Relaxed surfaces of Y3BeGe2 (Pnma)

Miller indices refer to the conventional cell with roughly a = 11.4 Å, b = 4.1 Å, c = 11.4 Å. A slab's termination, or an adsorbate's site, needn't be the most stable one. Unless it was free, the lattice is the bulk crystal's, which may come from another functional.

A (101) slab (8 Be, 16 Ge and 24 Y atoms, net moment 9.5 μB), relaxed in r2SCAN+rVV10:
48
Lattice="4.0462 0 0 0 16.11 0 0 0 31.3906" pbc="T T F"
Y 1.012 11.496 7.722
Y 3.035 14.715 8.273
Ge 3.035 9.837 9.156
Y 1.012 7.744 9.251
Ge 3.035 1.345 9.428
Be 3.035 12.154 9.509
Y 1.012 3.474 9.994
Ge 1.012 13.342 9.952
Ge 3.035 5.781 10.355
Y 1.012 16.101 11.05
Y 1.012 10.689 11.237
Be 3.035 1.936 11.646
Be 1.012 6.226 11.586
Y 3.035 13.526 12.204
Y 3.035 8.061 12.404
Ge 1.012 2.367 12.816
Y 3.035 4.53 13.061
Ge 3.035 10.883 13.442
Be 1.012 12.07 13.912
Ge 1.012 6.523 13.973
Y 3.035 0.503 14.235
Ge 1.012 14.453 14.206
Y 1.012 9.521 15.267
Y 1.012 3.279 15.672
Y 3.035 12.831 15.718
Y 3.035 6.589 16.124
Ge 3.035 1.657 17.184
Y 1.012 15.607 17.156
Ge 3.035 9.587 17.418
Be 3.035 4.04 17.478
Ge 1.012 5.227 17.949
Y 1.012 11.581 18.33
Ge 3.035 13.743 18.575
Y 1.012 8.049 18.986
Y 1.012 2.584 19.187
Be 1.012 14.174 19.744
Be 3.035 9.884 19.804
Y 3.035 5.421 20.153
Y 3.035 0.009 20.341
Ge 1.012 10.329 21.035
Ge 3.035 2.769 21.439
Y 3.035 12.636 21.396
Be 1.012 3.956 21.882
Ge 1.012 14.765 21.962
Y 3.035 8.366 22.14
Ge 1.012 6.273 22.235
Y 1.012 1.395 23.117
Y 3.035 4.614 23.668

A (101) slab (8 Be, 16 Ge and 24 Y atoms, net moment 7 μB), relaxed in r2SCAN+rVV10 with the first 20 atoms held:
48
Lattice="4.0462 0 0 0 16.11 0 0 0 30.3984" pbc="T T F"
Be 1.012 6.298 12.134
Be 3.035 1.864 12.157
Y 3.035 13.593 12.63
Y 3.035 8.09 12.913
Ge 1.012 2.338 13.335
Y 3.035 4.547 13.608
Ge 3.035 10.923 13.872
Be 1.012 12.095 14.362
Ge 1.012 6.574 14.503
Y 3.035 0.488 14.694
Ge 1.012 14.461 14.669
Y 1.012 9.54 15.704
Y 1.012 3.26 16.181
Y 3.035 12.85 16.163
Y 3.035 6.57 16.64
Ge 3.035 1.649 17.676
Y 1.012 15.622 17.65
Ge 3.035 9.536 17.842
Be 3.035 4.015 17.983
Ge 1.012 5.187 18.472
Y 1.012 1.63 7.717
Y 3.035 4.645 8.107
Y 1.012 11.451 8.174
Y 3.035 14.732 8.638
Y 1.012 7.696 9.623
Ge 3.035 9.837 9.632
Ge 3.035 1.595 9.801
Be 3.035 12.167 9.937
Ge 1.012 13.349 10.392
Y 1.012 3.624 10.722
Ge 3.035 5.837 10.908
Y 1.012 0.069 11.374
Y 1.012 10.682 11.678
Y 1.012 11.601 18.773
Ge 3.035 13.795 19.033
Y 1.012 8.006 19.469
Y 1.012 2.47 19.753
Be 3.035 9.878 20.214
Be 1.012 14.27 20.201
Y 3.035 5.446 20.711
Y 3.035 16.011 21.259
Ge 1.012 10.29 21.41
Ge 3.035 2.877 21.796
Y 3.035 12.484 21.842
Be 1.012 4.031 22.246
Ge 1.012 6.466 22.394
Ge 1.012 14.408 22.471
Y 3.035 8.393 22.658

A (001) slab (4 Be, 8 Ge and 12 Y atoms, net moment 3.7 μB), relaxed in r2SCAN+rVV10:
24
Lattice="4.0462 0 0 0 11.3151 0 0 0 25.6619" pbc="T T F"
Y 3.035 3.437 7.741
Ge 3.035 0.497 7.966
Be 1.012 1.511 8.488
Y 1.012 6.237 8.767
Y 1.012 9.965 9.065
Ge 1.012 3.454 9.919
Ge 3.035 7.867 10.032
Y 3.035 1.373 10.708
Be 3.035 9.766 11.415
Y 3.035 4.944 11.47
Ge 1.012 10.902 11.926
Y 1.012 7.937 12.238
Y 1.012 2.28 13.424
Ge 1.012 5.245 13.735
Be 3.035 4.109 14.247
Y 3.035 10.601 14.192
Y 3.035 7.031 14.954
Ge 3.035 2.209 15.629
Ge 1.012 9.112 15.743
Y 1.012 4.308 16.597
Y 1.012 0.58 16.895
Be 1.012 7.168 17.174
Ge 3.035 6.155 17.696
Y 3.035 9.095 17.921

A (102) slab (12 Be, 24 Ge and 36 Y atoms, net moment 12.4 μB), relaxed in r2SCAN+rVV10 with the first 48 atoms held:
72
Lattice="4.0462 0 0 0 25.3698 0 0 0 33.3519" pbc="T T F"
Y 3.035 6.379 12.149
Ge 3.035 13.96 12.109
Y 3.035 25.363 12.234
Ge 3.035 9.573 12.346
Y 1.012 11.779 12.552
Y 1.012 3.094 12.765
Ge 1.012 23.328 12.889
Be 1.012 14.784 13.076
Y 3.035 16.729 13.246
Ge 3.035 19.721 13.256
Be 1.012 20.988 13.349
Be 3.035 4.382 14.233
Ge 1.012 5.649 14.325
Y 1.012 8.64 14.336
Be 3.035 10.586 14.506
Ge 3.035 2.041 14.693
Y 3.035 22.276 14.817
Y 3.035 13.591 15.03
Ge 1.012 15.797 15.235
Y 1.012 0.007 15.347
Y 1.012 18.991 15.433
Ge 1.012 11.41 15.473
Y 3.035 6.582 16.346
Y 1.012 3.512 16.351
Ge 3.035 24.053 17.224
Y 3.035 10.086 17.349
Y 3.035 16.472 17.263
Ge 3.035 19.666 17.461
Y 1.012 21.872 17.666
Y 1.012 13.187 17.879
Ge 1.012 8.052 18.004
Be 1.012 24.877 18.191
Y 3.035 1.453 18.361
Ge 3.035 4.444 18.371
Be 1.012 5.711 18.463
Be 3.035 14.475 19.348
Ge 1.012 15.742 19.44
Y 1.012 18.734 19.45
Be 3.035 20.679 19.62
Ge 3.035 12.135 19.807
Y 3.035 6.999 19.932
Y 3.035 23.684 20.145
Ge 1.012 0.52 20.35
Y 1.012 3.714 20.548
Y 1.012 10.1 20.462
Ge 1.012 21.503 20.587
Y 1.012 13.605 21.465
Y 3.035 16.675 21.46
Y 1.012 18.221 7.836
Be 3.035 19.643 9.214
Ge 1.012 20.753 9.205
Ge 3.035 17.253 9.64
Y 1.012 15.331 10.381
Y 3.035 21.86 11.1
Y 1.012 18.781 11.306
Y 3.035 1.392 22.261
Y 3.035 20.074 22.341
Ge 3.035 8.785 22.358
Ge 3.035 4.44 22.566
Y 1.012 6.652 22.726
Ge 1.012 18.132 23.158
Y 3.035 11.56 23.344
Be 1.012 9.509 23.394
Ge 3.035 14.536 23.505
Be 1.012 15.808 23.549
Y 1.012 3.545 24.446
Be 3.035 5.636 24.711
Y 3.035 16.986 25.033
Ge 1.012 10.787 25.291
Y 3.035 8.562 25.454
Y 1.012 13.769 25.534
Ge 1.012 6.339 25.586

A (100) slab (4 Be, 8 Ge and 12 Y atoms, net moment 4.2 μB), relaxed in r2SCAN+rVV10:
24
Lattice="4.0462 0 0 0 11.4675 0 0 0 25.8608" pbc="T T F"
Ge 3.035 7.916 7.72
Y 1.012 10.026 8.133
Y 3.035 5.178 8.532
Be 1.012 7.334 8.784
Y 1.012 2.348 9.549
Ge 3.035 0.116 9.563
Ge 1.012 5.779 10.595
Y 3.035 8.021 10.665
Be 3.035 1.585 11.379
Y 1.012 10.777 11.606
Y 3.035 4.353 12.186
Ge 1.012 2.107 12.518
Ge 3.035 9.361 13.343
Y 1.012 7.114 13.675
Y 3.035 0.691 14.255
Be 1.012 9.883 14.481
Y 1.012 3.447 15.195
Ge 3.035 5.689 15.266
Y 3.035 9.119 16.312
Ge 1.012 11.352 16.298
Be 3.035 4.134 17.077
Y 1.012 6.289 17.329
Y 3.035 1.441 17.728
Ge 1.012 3.552 18.141
